Relaxed surfaces of CeV4O12 (P4/nbm)

Miller indices refer to the conventional cell with roughly a = 10.2 Å, c = 4.8 Å. A slab's termination, or an adsorbate's site, needn't be the most stable one. Unless it was free, the lattice is the bulk crystal's, which may come from another functional.

A (111) slab (6 Ce, 72 O and 24 V atoms), relaxed in r2SCAN with the first 38 atoms held:
102
Lattice="11.5239 0 0 2.2417 11.3038 0 0 0 29.078" pbc="T T F"
O 5.77 5.941 12.416
O 2.309 10.156 12.416
O 2.49 3.248 12.489
O 10.553 7.463 12.489
O 4.675 1.612 12.941
O 9.373 9.924 12.941
O 3.82 7.868 13.015
V 9.361 0.802 13.589
V 7.249 3.374 13.589
V 4.72 6.454 13.589
V 2.608 9.026 13.589
O 7.943 1.791 13.979
O 3.67 5.241 14.002
O 12.738 8.232 14.002
O 10.779 1.757 14.057
O 8.461 4.579 14.057
Ce 3.599 2.955 14.539
O 5.855 3.605 14.454
Ce 10.482 8.607 14.539
O 11.558 10.694 14.454
O 2.523 0.869 14.624
O 8.226 7.957 14.624
O 5.62 6.983 15.021
O 3.302 9.806 15.021
O 1.343 3.33 15.076
O 10.411 6.321 15.076
O 6.138 9.771 15.099
V 11.473 2.537 15.489
V 9.361 5.109 15.489
V 6.832 8.188 15.489
V 4.72 10.76 15.489
O 4.708 1.638 16.137
O 10.261 3.694 16.063
O 9.406 9.951 16.137
O 3.528 4.1 16.589
O 11.591 8.315 16.589
O 11.772 1.407 16.662
O 8.311 5.622 16.662
O 11.623 2.665 7.539
O 9.516 5.231 7.539
O 2.234 0.581 8.34
O 7.887 7.73 8.34
O 5.943 9.612 8.876
V 11.434 2.5 9.087
V 9.318 5.078 9.087
O 10.873 0.884 9.454
O 7.624 4.841 9.454
V 6.87 8.209 9.453
V 4.747 10.793 9.453
O 10.134 3.59 9.593
O 5.817 6.894 9.826
O 3.253 10.017 9.826
O 1.359 3.148 9.985
O 10.235 6.373 9.985
O 4.842 2.644 10.384
Ce 5.739 4.804 10.444
O 10.418 9.887 10.384
Ce 12.711 10.347 10.444
O 3.424 4.985 10.62
O 12.439 8.041 10.62
O 6.044 0.232 10.949
O 3.235 0.335 10.881
O 7.841 8.76 10.881
V 2.054 4.195 11.189
V 11.397 6.851 11.189
V 4.662 1.262 11.312
V 9.028 9.98 11.312
O 12.357 5.415 11.635
O 9.451 0.504 11.965
O 6.974 3.52 11.965
O 7.107 8.042 17.113
O 4.63 11.059 17.113
O 1.724 6.147 17.443
V 5.053 1.583 17.766
V 9.419 10.301 17.766
V 2.684 4.712 17.889
V 12.027 7.368 17.889
O 5.795 0.027 18.129
O 6.24 2.803 18.197
O 10.846 11.227 18.197
O 1.642 3.522 18.458
O 10.657 6.577 18.458
Ce 1.37 1.216 18.634
Ce 8.342 6.759 18.634
O 3.663 1.675 18.694
O 9.239 8.919 18.694
O 3.846 5.19 19.093
O 12.722 8.415 19.093
O 10.828 1.546 19.252
O 8.264 4.669 19.252
O 3.947 7.972 19.485
V 9.333 0.769 19.625
V 7.211 3.354 19.625
O 6.457 6.722 19.624
O 3.208 10.678 19.624
V 4.763 6.485 19.991
V 2.646 9.063 19.991
O 8.137 1.951 20.202
O 6.194 3.833 20.738
O 11.847 10.982 20.738
O 4.565 6.332 21.539
O 2.458 8.898 21.539

A (101) slab (6 Ce, 72 O and 24 V atoms), relaxed in r2SCAN with the first 60 atoms held:
102
Lattice="10.3425 0 0 0 11.5239 0 0 0 32.1193" pbc="T T F"
O 8.317 5.669 12.298
O 3.146 11.457 12.352
V 5.404 2.163 12.638
V 10.11 2.163 12.638
O 6.466 3.581 12.596
Ce 7.757 7.925 12.638
O 6.466 0.745 12.681
O 3.146 4.393 12.925
O 8.317 10.181 12.979
O 0.711 3.213 13.505
O 5.882 9.001 13.559
V 7.757 0.051 13.676
O 9.048 1.263 13.735
O 1.294 9.946 13.823
V 2.586 11.158 13.881
O 4.46 2.208 13.999
O 9.631 7.996 14.053
O 2.026 1.028 14.579
O 7.197 6.816 14.632
Ce 2.586 3.284 14.919
V 0.232 9.046 14.919
V 4.939 9.046 14.919
O 3.877 10.463 14.877
O 3.877 7.628 14.962
O 7.197 11.275 15.206
O 2.026 5.54 15.26
O 4.46 4.36 15.839
O 9.631 10.096 15.786
V 2.586 6.934 15.957
O 1.294 8.146 16.016
O 9.048 5.305 16.104
V 7.757 6.517 16.162
O 0.711 3.355 16.333
O 5.882 9.09 16.28
O 3.146 2.175 16.913
O 8.317 7.911 16.86
O 6.466 2.987 17.243
V 5.404 4.405 17.2
V 10.11 4.405 17.2
O 6.466 5.822 17.157
Ce 7.757 10.167 17.2
O 8.317 0.899 17.54
O 3.146 6.634 17.487
O 0.711 5.455 18.067
O 5.882 11.243 18.12
V 7.757 2.293 18.238
O 9.048 3.505 18.296
O 1.294 0.663 18.385
V 2.586 1.876 18.443
O 4.46 4.449 18.561
O 9.631 10.238 18.614
O 2.026 3.27 19.141
O 7.197 9.058 19.194
O 3.877 1.181 19.438
Ce 2.586 5.526 19.481
O 3.877 9.87 19.524
V 0.232 11.287 19.481
V 4.939 11.287 19.481
O 7.197 1.993 19.768
O 2.026 7.781 19.821
O 2.444 9.003 7.711
O 5.657 6.621 8.621
O 0.12 6.631 9.125
V 2.735 9.399 9.204
O 2.752 11.191 9.349
O 4.208 8.623 9.764
V 5.053 7.065 10
O 7.239 4.561 10.112
O 1.498 8.708 10.247
O 2.176 3.514 10.54
V 0.433 7.303 10.514
Ce 2.578 1.317 10.582
O 3.914 5.771 10.62
O 6.299 7.396 11.129
O 4.532 2.089 11.198
O 9.34 7.972 11.16
V 2.633 4.922 11.422
O 9.118 3.019 11.535
O 1.31 6.05 11.543
V 7.783 4.273 11.57
O 0.715 1.11 11.699
O 9.627 0.816 20.42
V 2.56 9.177 20.549
O 9.033 7.401 20.577
O 1.225 10.431 20.584
V 7.71 8.528 20.698
O 5.81 11.361 20.922
O 1.002 5.478 20.959
O 4.043 6.055 20.99
Ce 7.764 0.609 21.537
O 6.429 7.68 21.499
V 9.91 6.147 21.606
O 8.166 9.937 21.579
O 8.844 4.742 21.873
O 3.103 8.89 22.007
V 5.289 6.386 22.119
O 6.135 4.828 22.355
O 7.59 2.259 22.771
V 7.607 4.051 22.915
O 10.223 6.82 22.994
O 4.685 6.83 23.499
O 7.899 4.447 24.408
